Relaxed structures: amorphous SiO2/HfO2 with an oxide layer of 75% Lu and 25% Ta

Each slab has the added oxide between SiO2 below and HfO2 above. Learned potentials melted, quenched and relaxed it. DFT then relaxed only its middle, for up to 12 steps.

A slab (Hf24Lu6O110Si24Ta2), relaxed in r2SCAN:
166
Lattice="10.5 0 0 0 10.5 0 0 0 29" pbc="T T F"
O 3.696 0.195 5.204
O 1.957 2.213 5.242
O 0.95 10.071 5.291
O 6.264 9.827 5.405
O 7.103 7.134 5.578
O 8.821 9.131 5.587
Si 2.177 0.62 5.665
O 6.562 4.452 5.672
O 9.173 5.46 5.668
O 1.336 4.87 5.758
O 0.394 7.495 5.919
O 3.919 3.954 6.017
Si 7.304 8.705 6.032
Si 5.102 0.3 6.061
Si 2.313 3.588 6.108
Si 7.601 5.665 6.115
Si 10.387 9.056 6.075
O 5.554 1.892 6.181
Si 0.138 5.901 6.269
Si 5.445 3.518 6.475
O 2.238 0.575 7.273
O 4.855 10.169 7.545
O 6.982 8.707 7.646
O 10.259 9.547 7.618
O 2.057 3.175 7.656
O 7.612 5.646 7.737
O 0.058 5.784 7.883
O 5.776 3.847 8.065
Si 1.889 1.726 8.34
Si 5.565 8.991 8.411
O 4.657 7.613 8.45
O 0.335 1.472 8.737
Si 6.919 4.729 8.869
Si 10.296 10.442 8.947
O 2.318 6.342 9.134
Si 0.762 5.957 9.329
O 8.131 3.784 9.49
O 2.869 1.735 9.603
O 8.797 10.432 9.641
Si 3.67 7.069 9.739
O 6.136 9.577 9.812
O 0.919 9.804 9.927
O 0.311 4.521 10.034
O 6.5 5.637 10.086
O 0.058 7.096 10.265
Si 9.295 4.236 10.547
O 8.107 8.025 10.508
Si 7.636 9.579 10.459
O 3.455 8.352 10.64
O 4.213 5.901 10.787
Si 3.493 1.638 11.079
O 5.066 1.582 11.13
Si 9.243 7.121 11.228
O 8.816 5.551 11.363
Si 1.286 10.251 11.42
Si 5.665 5.591 11.471
O 9.255 3.014 11.619
O 2.839 0.247 11.69
O 0.239 0.915 11.813
O 2.831 2.795 12.027
O 7.409 10.168 11.968
Lu 6.75 1.944 12.188
O 5.859 4.157 12.289
O 1.246 9.081 12.463
O 6.068 6.659 12.632
Si 10.043 2.059 12.677
O 9.321 7.712 12.727
Lu 3.455 8.627 12.693
O 2.259 6.817 13.055
O 8.772 1.603 13.545
O 0.69 2.712 13.63
Si 2.342 2.844 13.566
Lu 7.316 8.482 13.658
O 2.628 4.346 14.093
Lu 0.505 8.131 14.14
O 5.224 8.787 14.134
O 6.042 1.596 14.168
Si 2.592 5.934 14.321
O 3.091 1.692 14.442
Lu 5.814 4.982 14.369
O 7.488 3.661 14.905
O 2.562 8.881 14.853
O 3.991 6.315 15.047
O 7.729 10.252 15.172
Ta 7.767 1.874 15.267
O 1.284 6.326 15.333
O 6.92 6.559 15.276
O 9.1 7.933 15.313
O 0.241 9.91 15.411
Hf 4.818 1.635 15.793
O 4.627 3.718 15.834
Hf 4.25 8.393 15.813
Lu 1.972 0.422 16.043
O 9.393 5.077 16.349
O 4.092 10.373 16.343
O 9.364 1.669 16.37
O 1.747 2.716 16.386
Ta 8.291 6.57 16.515
Hf 9.116 9.774 16.466
O 6.597 1.689 16.822
Hf 10.484 3.432 16.814
Si 1.325 6.49 16.983
Hf 3.35 3.887 17.324
O 2.611 7.423 17.28
O 1.54 4.985 17.509
O 8.12 8.302 17.467
O 10.475 7.176 17.582
O 5.141 7.944 17.611
O 3.902 2.068 17.759
O 1.63 0.413 18.147
O 7.179 6.151 18.118
O 10.313 2.993 18.605
O 4.305 5.103 18.643
O 9.832 9.908 18.583
O 6.745 10.189 18.655
O 6.873 3.557 18.799
Hf 6.709 8.301 18.904
Hf 3.534 7.543 19.119
Hf 6.818 1.591 19.157
O 3.731 9.426 19.305
Hf 3.31 0.828 19.387
Hf 0.026 1.215 19.403
Hf 10.257 8.133 19.373
Hf 6.15 5.149 19.478
O 1.6 7.52 19.903
O 8.606 1.644 19.996
O 5.047 1.776 20.023
O 5.337 7.158 20.021
O 8.505 7.572 19.986
O 1.761 1.922 20.088
O 3.355 0.59 21.628
O 6.86 0.59 21.628
O 10.358 0.589 21.629
O 3.363 5.84 21.628
O 6.864 5.84 21.624
O 10.36 5.839 21.627
O 3.363 3.117 21.828
O 6.865 3.118 21.825
O 10.363 3.117 21.826
O 3.362 8.369 21.822
O 6.861 8.367 21.819
O 10.363 8.367 21.822
Hf 1.612 2.006 22.113
Hf 5.115 2.007 22.112
Hf 8.613 2.005 22.114
Hf 1.613 7.256 22.109
Hf 5.112 7.256 22.107
Hf 8.612 7.255 22.107
Hf 3.364 4.591 23.214
Hf 6.865 4.595 23.212
Hf 10.363 4.591 23.214
Hf 3.361 9.843 23.212
Hf 6.861 9.84 23.211
Hf 10.361 9.842 23.212
O 1.609 0.637 23.586
O 5.109 0.638 23.584
O 8.611 0.638 23.589
O 1.612 3.445 23.642
O 5.116 3.448 23.639
O 8.613 3.448 23.639
O 1.613 5.887 23.582
O 5.115 5.888 23.581
O 8.612 5.891 23.585
O 1.611 8.696 23.634
O 5.112 8.696 23.635
O 8.61 8.697 23.631

A slab (Hf24Lu6O110Si24Ta2), relaxed in r2SCAN:
166
Lattice="10.5 0 0 0 10.5 0 0 0 29" pbc="T T F"
O 8.274 3.358 5.043
O 6.327 1.685 5.124
O 5.627 4.313 5.358
O 10.084 5.055 5.452
O 4.597 10.316 5.484
O 1.891 0.118 5.583
Si 6.782 3.162 5.614
O 0.167 2.249 5.757
Si 9.652 3.538 5.898
O 1.067 7.062 5.905
O 9.02 7.674 5.924
O 9.786 10.264 5.884
O 7.184 9.766 5.986
Si 5.993 0.391 6.052
O 3.271 8.268 6.124
O 3.303 5.57 6.199
Si 3.222 9.884 6.204
Si 0.534 0.724 6.286
Si 10.114 6.482 6.262
Si 8.67 9.215 6.415
Si 4.653 4.762 6.624
Si 2.508 6.942 6.616
O 6.888 3.154 7.243
O 4.352 3.371 7.46
O 9.363 3.619 7.482
O 5.704 0.952 7.576
O 5.41 5.811 7.59
O 3.261 10.345 7.756
O 0.81 0.624 7.916
O 9.987 6.098 7.854
Si 5.638 2.513 8.049
O 8.748 9.251 8.036
O 2.224 7.022 8.209
Si 9.175 4.836 8.521
O 6.569 7.898 8.534
Si 2.168 0.381 8.806
O 7.698 5.417 8.784
Si 6.348 6.304 8.789
Si 7.755 8.818 9.191
O 5.639 2.732 9.614
Si 2.53 6.759 9.77
O 9.768 4.43 9.947
O 1.521 9.811 9.931
O 7.363 10.194 9.945
O 3.048 5.281 10.049
O 2.893 1.196 10.075
O 3.655 7.922 10.136
O 5.74 6.011 10.28
O 8.429 7.837 10.291
O 1.186 7.023 10.679
Lu 4.26 3.776 10.757
Si 2.207 0.056 11.194
O 1.057 3.208 11.327
O 5.259 9.86 11.293
Si 10.125 3.965 11.43
Si 4.24 8.622 11.457
Si 6.809 10.328 11.462
Si 5.83 6.207 11.912
Si 8.288 7.834 11.902
O 6.999 1.276 12.117
O 8.939 3.119 12.101
Si 0.571 6.784 12.143
O 2.964 9.425 12.144
O 1.427 0.916 12.282
O 7.363 6.556 12.341
O 0.008 5.251 12.373
O 4.906 7.475 12.369
O 7.576 9.207 12.375
Si 1.859 2.47 12.524
O 3.451 2.763 12.503
O 5.198 4.84 12.457
O 9.781 7.726 12.473
Si 7.967 2.206 13.086
O 1.608 6.992 13.341
O 6.989 3.213 13.933
O 1.366 3.015 13.962
O 8.858 1.359 14.084
Lu 4.722 3.776 14.386
Lu 2.255 8.702 14.587
O 2.233 0.253 14.838
Lu 1.149 5.168 14.791
O 9.427 5.772 15.005
O 9.861 9.167 15.136
O 3.277 5.179 15.152
O 4.015 8.006 15.379
O 5.893 5.12 15.53
Lu 7.836 4.304 15.601
Hf 1.852 1.921 15.657
Ta 9.386 7.516 15.801
Lu 9.061 0.576 16.034
O 1.054 7.278 15.976
O 7.583 7.669 16.151
O 3.691 2.557 16.268
O 0.754 3.81 16.327
Hf 4.436 6.42 16.329
O 7.877 2.424 16.659
O 0.325 1.372 16.784
O 9.696 7.313 17.716
O 2.838 6.657 17.809
O 8.668 9.789 17.835
O 5.786 6.553 17.897
Ta 1.253 7.632 17.889
O 1.937 9.332 17.977
O 5.841 9.301 18.03
O 9.132 4.404 18.087
Hf 0.475 3.116 18.206
Hf 7.312 8.077 18.158
Hf 3.864 2.854 18.341
O 5.769 3.751 18.298
O 2.352 4.192 18.259
Hf 7.659 2.832 18.615
O 1.94 1.788 18.84
O 4.252 1.071 19.091
O 9.511 1.904 19.071
O 0.785 6.687 19.54
Hf 9.067 0.043 19.648
O 7.146 1.189 19.562
Hf 5.814 5.438 19.639
O 7.633 6.614 19.615
Hf 2.324 10.485 19.64
Hf 9.357 5.553 19.726
Hf 5.648 10.29 19.683
Hf 2.547 5.485 19.781
O 0.422 4.153 20.118
O 4.182 6.473 20.055
O 7.51 9.2 20.149
O 0.43 9.714 20.109
O 4.014 3.939 20.177
O 7.606 4.155 20.206
O 3.896 9.338 20.238
O 2.245 0.006 21.824
O 5.746 0.01 21.825
O 9.236 0.011 21.825
O 2.245 5.257 21.829
O 5.746 5.262 21.83
O 9.237 5.262 21.831
O 2.248 2.731 22.019
O 5.75 2.733 22.025
O 9.247 2.735 22.023
O 2.247 7.98 22.021
O 5.747 7.983 22.026
O 9.246 7.983 22.023
Hf 0.498 3.846 22.311
Hf 3.998 3.847 22.311
Hf 7.497 3.851 22.314
Hf 0.498 9.095 22.307
Hf 3.999 9.095 22.308
Hf 7.497 9.1 22.311
Hf 2.248 1.259 23.407
Hf 5.748 1.26 23.411
Hf 9.246 1.261 23.409
Hf 2.248 6.51 23.411
Hf 5.748 6.511 23.415
Hf 9.246 6.512 23.414
O 0.499 2.406 23.836
O 3.997 2.406 23.837
O 7.499 2.408 23.837
O 0.496 5.216 23.782
O 3.997 5.215 23.784
O 7.495 5.218 23.792
O 0.498 7.658 23.837
O 3.997 7.658 23.838
O 7.499 7.659 23.839
O 0.495 10.465 23.777
O 3.997 10.465 23.779
O 7.496 10.467 23.787

A slab (Hf24Lu6O110Si24Ta2), relaxed in r2SCAN:
166
Lattice="10.5 0 0 0 10.5 0 0 0 30" pbc="T T F"
O 10.432 10.447 5.375
O 2.629 0.649 5.475
O 0.204 5.222 5.473
O 7.85 9.579 5.498
O 2.8 4.302 5.592
O 0.784 2.546 5.653
O 5.471 4.987 5.704
O 8.093 5.905 5.664
O 9.876 7.841 5.826
O 6.049 7.687 5.857
O 5.212 10.276 5.872
Si 1.084 0.961 5.956
Si 1.238 4.073 6.054
Si 9.383 9.387 6.068
O 4.524 2.376 6.188
Si 6.55 6.152 6.171
Si 9.622 6.257 6.173
Si 4.026 0.804 6.344
Si 4.257 4.004 6.287
Si 6.425 9.243 6.255
O 1.032 0.646 7.544
O 1.184 4.244 7.666
O 9.28 9.691 7.673
O 4.113 4.438 7.845
O 6.723 6.075 7.765
O 9.85 6.064 7.792
O 3.598 0.367 7.877
O 6.734 9.429 7.858
Si 8.024 10.09 8.621
Si 2.177 0.593 8.666
O 7.815 1.216 8.712
Si 0.467 5.274 8.686
O 5.628 2.714 8.991
O 1.49 6.585 9.032
Si 4.771 4.056 9.273
Si 6.472 6.517 9.312
O 1.899 9.531 9.283
O 2.036 1.81 9.654
Si 6.931 2.1 9.778
O 5.502 7.7 9.792
Si 1.34 8.066 9.774
O 5.705 5.188 9.924
O 7.971 6.803 9.871
O 0.015 4.51 10.019
O 8.148 9.463 10.088
O 10.301 8.109 10.188
O 3.661 3.703 10.406
O 7.805 3.298 10.486
Si 8.742 8.03 10.626
Si 2.706 2.519 10.94
O 6.419 1.186 11.041
O 2.248 7.87 11.152
Si 0.443 4.36 11.576
Lu 4.556 7.954 11.607
O 3.394 1.33 11.751
O 1.537 3.207 11.802
Si 7.999 3.822 12.027
O 0.948 5.771 12.096
O 8.62 7.845 12.182
O 9.641 3.842 12.421
O 7.414 5.184 12.533
Si 6.69 1.231 12.65
Si 1.768 7.08 12.55
O 7.545 2.577 12.993
O 3.986 9.568 13.027
O 3.283 6.77 13.061
O 7.519 10.427 13.114
Si 3.817 0.683 13.18
O 5.744 7.575 13.354
O 5.297 1.325 13.473
O 0.977 7.926 13.608
Lu 7.724 6.915 13.733
O 2.772 1.131 14.317
Hf 4.123 7.937 14.611
Si 8.262 10.225 14.555
O 9.318 0.963 14.813
Lu 9.725 3.304 14.833
O 1.21 4.358 14.771
O 8.868 8.735 14.803
O 8.658 5.237 15.504
Lu 0.452 8.365 15.575
O 2.759 9.098 15.571
O 7.165 0.022 15.746
O 3.883 6.168 15.704
O 5.535 8.277 16.028
O 7.747 2.948 16.107
Ta 2.369 4.908 16.054
Hf 2.595 0.485 16.18
O 3.339 3.304 16.393
O 1.353 6.606 16.458
O 6.151 4.819 16.602
O 4.517 0.657 16.697
O 10.446 2.727 16.741
Si 7.769 4.513 16.672
O 0.646 10.198 16.682
Lu 8.705 1.174 16.937
Lu 5.326 2.76 16.946
Hf 5.426 6.649 17.3
Hf 6.009 9.863 17.37
O 7.368 6.877 17.768
O 1.632 4.638 17.918
O 10.328 8.184 17.959
O 6.678 1.378 18.076
O 7.854 9.519 18.078
O 2.022 1.056 18.166
O 8.179 4.356 18.249
Hf 0.972 2.748 18.489
O 4.107 5.787 18.49
Hf 1.211 6.631 18.502
O 5.104 8.33 18.55
O 2.257 8.504 18.515
O 10.042 1.07 18.666
Ta 0.759 9.874 18.702
Hf 8.536 7.854 18.991
O 4.934 3.244 19.162
O 9.954 6.129 19.342
O 4.661 0.135 19.593
Hf 5.927 1.675 19.925
Hf 3.775 8.949 19.931
O 10.088 3.101 19.96
O 9.806 9.606 20.002
Hf 8.768 4.64 20.111
Hf 3.748 4.71 20.069
O 2.303 3.267 20.199
O 2.289 6.383 20.227
O 1.911 10.072 20.333
Hf 9.107 1.159 20.42
O 7.339 0.121 20.47
O 7.646 2.681 20.608
O 7.722 6.548 20.561
O 5.226 8.567 21.588
O 5.247 5.131 21.706
O 0.115 1.237 21.87
O 0.175 4.886 21.876
O 5.536 1.369 22.036
O 2.801 4.873 22.038
O 0.313 8.226 22.038
O 2.724 8.335 21.979
O 2.741 1.217 22.125
Hf 1.901 3.08 22.266
O 7.996 4.573 22.328
Hf 1.694 6.535 22.285
Hf 1.613 10.031 22.349
Hf 6.728 10.029 22.272
Hf 6.937 6.4 22.456
O 7.972 8.425 22.499
O 8.047 0.941 22.924
Hf 6.848 2.878 23.414
Hf 4.211 8.308 23.393
Hf 9.575 4.759 23.512
Hf 4.331 5.008 23.547
Hf 4.263 1.121 23.646
Hf 9.808 1.421 23.645
Hf 9.633 8.1 23.55
O 3.487 3.085 23.716
O 0.572 3.084 23.792
O 5.56 6.837 23.83
O 5.506 9.844 23.842
O 0.381 6.511 23.854
O 3.068 6.625 23.883
O 8.441 6.451 23.973
O 2.957 9.968 23.955
O 10.479 9.996 23.998
O 6.019 4.364 24.334
O 8.659 3.031 24.354
O 5.789 1.812 24.654

A slab (Hf24Lu6O110Si24Ta2), relaxed in r2SCAN:
166
Lattice="10.5 0 0 0 10.5 0 0 0 29" pbc="T T F"
O 8.019 7.15 5.112
O 6.321 9.27 5.218
O 5.318 6.712 5.364
O 4.869 4.063 5.505
O 8.17 0.663 5.568
O 5.598 1.404 5.739
Si 6.573 7.713 5.69
O 0.346 6.641 5.76
O 3.066 2.214 5.918
Si 6.651 0.181 6.004
O 2.818 5.676 6.011
Si 4.449 5.534 6.105
O 0.367 1.914 6.156
Si 4.62 2.615 6.237
Si 9.285 6.987 6.151
O 8.524 3.012 6.337
Si 9.27 1.555 6.433
O 1.88 10.378 6.483
Si 1.857 1.486 6.715
Si 1.638 6.504 6.761
O 9.398 8.479 6.803
O 8.886 5.684 7.033
O 2.342 7.92 7.081
O 6.735 7.722 7.31
Si 8.494 4.187 7.449
O 6.513 10.289 7.603
O 4.791 5.529 7.7
Si 1.972 9.331 7.716
O 9.37 0.597 7.756
O 4.869 2.918 7.839
O 7.057 4.287 8.15
Si 9.541 9.507 8.059
O 1.124 5.967 8.228
O 2.27 1.735 8.303
Si 6.81 8.898 8.42
O 9.59 3.572 8.477
Si 5.484 4.293 8.494
O 0.569 9.319 8.552
O 3.149 9.835 8.708
O 8.345 8.99 9.006
Si 3.35 0.913 9.243
O 4.878 0.831 9.652
O 5.877 8.893 9.719
Si 1.125 5.584 9.817
O 5.081 4.244 10.028
Si 9.684 3.439 10.063
O 2.114 4.319 10.07
O 0.384 2.386 10.423
O 10.198 4.965 10.472
Si 5.757 10.271 10.611
O 7.208 0.53 10.684
O 3.184 2.212 10.707
O 8.277 3.021 10.695
O 1.641 6.805 10.684
Si 1.726 3.072 11.051
Si 4.603 3.268 11.219
Si 7.399 1.903 11.54
O 5.845 2.42 11.697
O 5.077 10.025 12.002
O 1.763 8.745 12.229
Si 1.786 7.123 12.299
O 4.03 4.14 12.398
O 1.363 3.413 12.572
O 3.183 6.525 12.911
O 8.023 1.785 12.963
O 2.458 0.747 13.071
O 0.552 6.495 13.094
Si 1.738 9.845 13.414
Lu 10.271 4.675 13.549
Si 4.067 5.324 13.597
O 0.19 10.104 13.85
O 5.536 5.801 14.032
Lu 4.522 10.404 13.961
Lu 2.143 2.497 14.497
O 2.777 9.198 14.53
O 4.257 1.875 14.679
O 3.342 4.534 14.818
O 8.572 4.569 14.798
O 9.842 2.109 14.897
O 6.464 10.45 14.942
Lu 7.588 1.828 15.002
Si 10.279 0.535 15.136
O 7.483 7.573 15.139
O 0.761 4.287 15.347
O 6.206 3.61 15.493
Hf 6.953 5.61 15.508
O 8.937 10.357 15.738
O 1.239 0.778 15.81
Ta 7.316 9.127 16.129
Ta 4.69 2.843 16.304
O 2.693 2.772 16.606
Hf 9.74 3.69 16.608
Lu 2.547 8.699 16.601
O 3.696 6.909 16.697
Lu 2.361 5.265 16.77
O 5.555 8.791 16.851
O 8.151 2.489 16.994
O 1.017 7.187 16.96
O 3.536 0.154 17.184
O 8.662 5.345 17.232
O 5.562 1.664 17.417
O 6.35 5.991 17.425
O 4.334 4.344 17.492
O 8.385 8.156 17.578
Hf 1.94 1.254 17.811
O 0.231 2.356 17.905
O 1.055 9.853 17.85
O 7.279 10.394 17.888
Hf 9.898 6.874 18.031
O 0.511 4.906 18.079
Hf 4.813 7.052 18.388
Hf 5.104 10.16 18.408
Hf 7.509 1.843 18.818
O 3.375 8.626 18.826
Hf 7.477 5.017 19.074
O 2.413 3.067 19.349
O 6.227 3.424 19.271
O 3.178 5.827 19.271
O 6.099 8.531 19.329
O 8.873 3.386 19.372
Hf 8.097 9.255 19.398
Hf 0.405 3.601 19.521
Hf 4.17 4.076 19.471
O 10.054 8.391 19.465
Hf 1.49 9.19 19.576
O 2.197 0.54 19.796
O 8.959 0.6 19.756
O 5.934 0.817 19.844
O 9.162 5.994 19.793
O 5.758 5.852 19.855
O 0.613 4.656 21.446
O 4.108 4.657 21.449
O 7.617 4.66 21.448
O 0.608 9.907 21.441
O 4.118 9.908 21.442
O 7.612 9.909 21.441
O 0.617 1.935 21.629
O 4.111 1.936 21.634
O 7.614 1.935 21.635
O 0.614 7.181 21.639
O 4.113 7.183 21.637
O 7.611 7.184 21.637
Hf 2.363 0.817 21.92
Hf 5.862 0.818 21.923
Hf 9.364 0.816 21.921
Hf 2.362 6.064 21.931
Hf 5.861 6.067 21.928
Hf 9.362 6.065 21.931
Hf 0.615 3.4 23.027
Hf 4.112 3.4 23.029
Hf 7.616 3.4 23.028
Hf 0.613 8.651 23.026
Hf 4.114 8.652 23.025
Hf 7.612 8.655 23.026
O 9.366 2.251 23.448
O 2.358 4.691 23.405
O 5.863 4.694 23.399
O 9.367 4.693 23.405
O 2.36 9.941 23.388
O 5.865 9.947 23.397
O 9.362 9.945 23.396
O 2.362 2.248 23.454
O 5.862 2.254 23.451
O 2.365 7.501 23.457
O 5.861 7.504 23.454
O 9.361 7.503 23.454

A slab (Hf24Lu6O110Si24Ta2), relaxed in r2SCAN:
166
Lattice="10.5 0 0 0 10.5 0 0 0 29" pbc="T T F"
O 5.676 0.878 5.014
O 5.989 3.707 5.146
O 4.788 8.552 5.229
O 7.83 5.786 5.421
O 5.156 6.067 5.776
Si 5.198 10.013 5.833
Si 5.959 2.256 5.896
Si 6.423 5.077 5.922
O -0.001 6.681 5.868
O 2.629 6.923 5.908
Si 4.192 7.309 6.136
O 2.158 2.069 6.29
O 1.403 4.589 6.285
Si 8.938 6.659 6.276
O 8.448 8.192 6.269
O 8.978 0.225 6.504
O 7.445 2.252 6.519
O 3.774 10.405 6.502
Si 1.363 6.176 6.608
O 10.113 2.678 6.812
O 6.44 9.789 6.854
O 4.737 2.256 6.996
Si 1.163 3.161 6.972
Si 3.377 1.341 7.086
Si 8.837 1.728 7.116
Si 8.029 9.513 7.062
O 6.666 4.734 7.516
O 4.245 7.67 7.733
O 8.926 6.031 7.787
O 1.363 6.406 8.236
O 6.693 7.176 8.357
O 1.645 3.34 8.527
Si 7.486 5.762 8.47
O 2.813 1.052 8.583
O 8.643 1.626 8.724
O 8.263 9.516 8.672
Si 5.213 7.354 8.974
Si 2.122 2.165 9.535
Si 8.205 0.337 9.603
O 4.96 5.878 9.665
Si 1.201 6.264 9.867
O 6.665 0.422 10.018
O 7.474 5.205 9.993
O 5.105 8.684 9.966
O 0.635 4.778 10.281
O 3.239 2.927 10.392
O 1.047 1.439 10.499
O 0.104 7.257 10.621
Si 5.991 5.043 10.66
O 2.547 6.527 10.693
Si 5.592 10.037 10.848
O 9.176 0.338 10.887
O 5.678 3.463 10.881
O 4.576 0.825 11.205
Si 4.46 2.443 11.307
Si 10.24 1.401 11.481
O 9.665 2.933 11.504
Si 0.168 4.187 11.705
O 5.777 5.92 12.01
Si 10.084 7.04 12.149
O 6.144 9.448 12.205
Lu 3.649 6.255 12.374
O 8.694 7.732 12.435
O 9.988 5.424 12.492
O 1.443 3.597 12.55
O 4.035 2.926 12.808
O 0.001 0.968 13.019
Lu 6.765 7.68 13.057
O 0.646 7.577 13.345
Si 2.682 3.418 13.582
O 4.188 7.838 13.585
O 2.956 4.997 14.038
O 6.357 6.05 14.559
Hf 9.774 0.93 14.844
O 2.456 2.437 14.819
O 9.508 3.302 14.801
Si 0.05 7.842 14.845
Si 4.67 8.344 15.012
O 6.255 8.731 15.037
O 9.483 6.559 15.109
O 10.086 9.376 15.082
O 7.911 0.904 15.225
O 3.985 9.671 15.638
Ta 9.439 4.761 15.824
O 1.164 7.53 16.049
Lu 6.173 0.217 16.083
Lu 2.656 0.792 16.099
Lu 2.65 5.572 16.115
O 4.421 7.109 16.126
Ta 6.035 5.505 16.209
O 0.514 1.505 16.398
O 4.541 4.407 16.425
O 7.595 4.449 16.37
O 0.78 4.532 16.383
O 4.514 1.595 16.683
Hf 0.816 2.959 17.803
O 6.421 6.599 17.83
O 6.861 1.259 17.898
O 9.471 4.101 17.932
O 9.546 6.757 17.938
O 2.634 4.136 18.044
O 2.545 6.739 18.028
O 6.257 9.266 17.993
O 2.498 9.405 18.049
Hf 4.316 2.914 18.145
Hf 0.849 7.98 18.078
Lu 4.33 8.067 18.164
O 9.603 9.27 18.17
O 2.348 1.648 18.327
O 6.153 3.829 18.447
Hf 7.936 7.997 18.452
Hf 7.974 2.742 18.647
O 9.926 1.812 18.822
Hf 2.797 0.14 19.628
Hf 6.206 0.208 19.574
O 4.557 1.386 19.555
Hf 2.618 5.462 19.644
Hf 9.677 5.49 19.609
Hf 9.544 0.103 19.702
Hf 6.109 5.429 19.695
O 4.463 6.593 19.7
O 0.819 6.772 19.782
O 7.872 6.651 19.92
O 0.843 4.163 19.988
O 4.4 9.401 20.045
O 4.278 4.133 20.119
O 7.997 4.144 20.148
O 7.865 9.316 20.08
O 0.902 9.761 20.1
O 7.826 1.38 20.151
O 2.633 0.06 21.769
O 6.133 0.064 21.77
O 9.626 0.065 21.77
O 2.634 5.31 21.768
O 6.131 5.313 21.768
O 9.625 5.314 21.769
O 2.638 2.784 21.96
O 6.138 2.787 21.966
O 9.637 2.788 21.966
O 2.638 8.035 21.962
O 6.138 8.037 21.966
O 9.636 8.039 21.966
Hf 0.887 3.901 22.253
Hf 4.387 3.902 22.253
Hf 7.886 3.904 22.256
Hf 0.888 9.151 22.253
Hf 4.389 9.151 22.254
Hf 7.886 9.154 22.257
Hf 2.638 1.315 23.353
Hf 6.137 1.316 23.356
Hf 9.636 1.318 23.355
Hf 2.638 6.564 23.351
Hf 6.138 6.564 23.355
Hf 9.636 6.567 23.354
O 0.884 0.022 23.723
O 4.388 0.021 23.725
O 7.883 0.025 23.73
O 0.884 5.272 23.721
O 4.387 5.271 23.724
O 7.882 5.274 23.728
O 0.89 2.463 23.779
O 4.385 2.463 23.78
O 7.888 2.466 23.781
O 0.89 7.712 23.779
O 4.387 7.713 23.78
O 7.889 7.716 23.782
